Relaxed structures: Fm-3m BaF2(110) on P3121 Te(10-10)

1 cell of BaF2(110) on 1 of Te(10-10), with [1-10] along [1-210]; the film is strained by +2.6% and −3.3% in the plane and +0.6% along its normal. The learned potential PET-MAD placed the film on the substrate, for up to three pairs of terminations. DFT then relaxed up to 6 Å on each side of the interface, with the rest of the substrate held and the rest of the film rigid, and the same atoms of each slab alone.

The interface (9 Ba, 18 F and 18 Te atoms), relaxed in r2SCAN+rVV10:
45
Lattice="4.4666 0 0 0 5.9503 0 0 0 56" pbc="T T F"
Te 2.749 5.838 7.261
Te 1.069 1.902 8.174
Te 2.817 3.876 9.286
Te 0.573 5.936 11.182
Te 3.282 1.983 12.195
Te 0.592 3.967 13.221
Te 2.826 0 15.037
Te 1.048 1.983 16.063
Te 2.826 3.967 17.09
Te 0.592 0 18.905
Te 3.282 1.983 19.932
Te 0.592 3.967 20.958
Te 2.826 0 22.774
Te 1.048 1.983 23.8
Te 2.805 3.978 24.809
Te 0.583 5.945 26.764
Te 3.309 2.027 27.75
Te 0.535 4.022 28.812
F 1.233 2.375 31.21
Ba 3.49 0.913 31.314
F 1.283 5.506 31.348
F 3.494 2.392 33.41
Ba 1.265 3.879 33.382
F 3.502 5.36 33.423
Ba 3.501 0.9 35.623
F 1.267 2.378 35.602
F 1.268 5.374 35.605
F 3.502 2.403 37.801
Ba 1.268 3.876 37.8
F 3.5 5.349 37.8
Ba 3.501 0.901 39.989
F 1.267 2.374 39.989
F 1.269 5.378 39.99
F 3.502 2.403 42.179
Ba 1.268 3.876 42.179
F 3.5 5.349 42.178
Ba 3.499 0.901 44.357
F 1.267 2.381 44.385
F 1.268 5.371 44.385
F 3.501 2.388 46.568
Ba 1.265 3.877 46.63
F 3.498 5.365 46.57
Ba 3.499 0.9 48.636
F 1.267 2.277 48.697
F 1.268 5.469 48.707

The strained slab of Fm-3m BaF2(110) alone (9 Ba and 18 F atoms), relaxed in r2SCAN+rVV10:
27
Lattice="4.4666 0 0 0 5.9503 0 0 0 30.72" pbc="T T F"
Ba 3.505 0.905 6.712
F 1.272 2.296 6.661
F 1.272 5.461 6.656
Ba 1.272 3.882 8.731
F 3.505 2.392 8.786
F 3.505 5.37 8.786
Ba 3.505 0.908 10.997
F 1.272 2.387 10.974
F 1.272 5.38 10.973
F 3.507 2.411 13.173
Ba 1.273 3.884 13.173
F 3.505 5.357 13.173
Ba 3.506 0.908 15.362
F 1.272 2.381 15.362
F 1.274 5.386 15.363
F 3.507 2.411 17.552
Ba 1.273 3.884 17.551
F 3.505 5.357 17.551
Ba 3.504 0.908 19.729
F 1.272 2.388 19.758
F 1.273 5.379 19.758
F 3.506 2.395 21.941
F 3.503 5.373 21.942
Ba 1.27 3.884 22.003
Ba 3.503 0.908 24.009
F 1.271 2.285 24.069
F 1.273 5.476 24.08
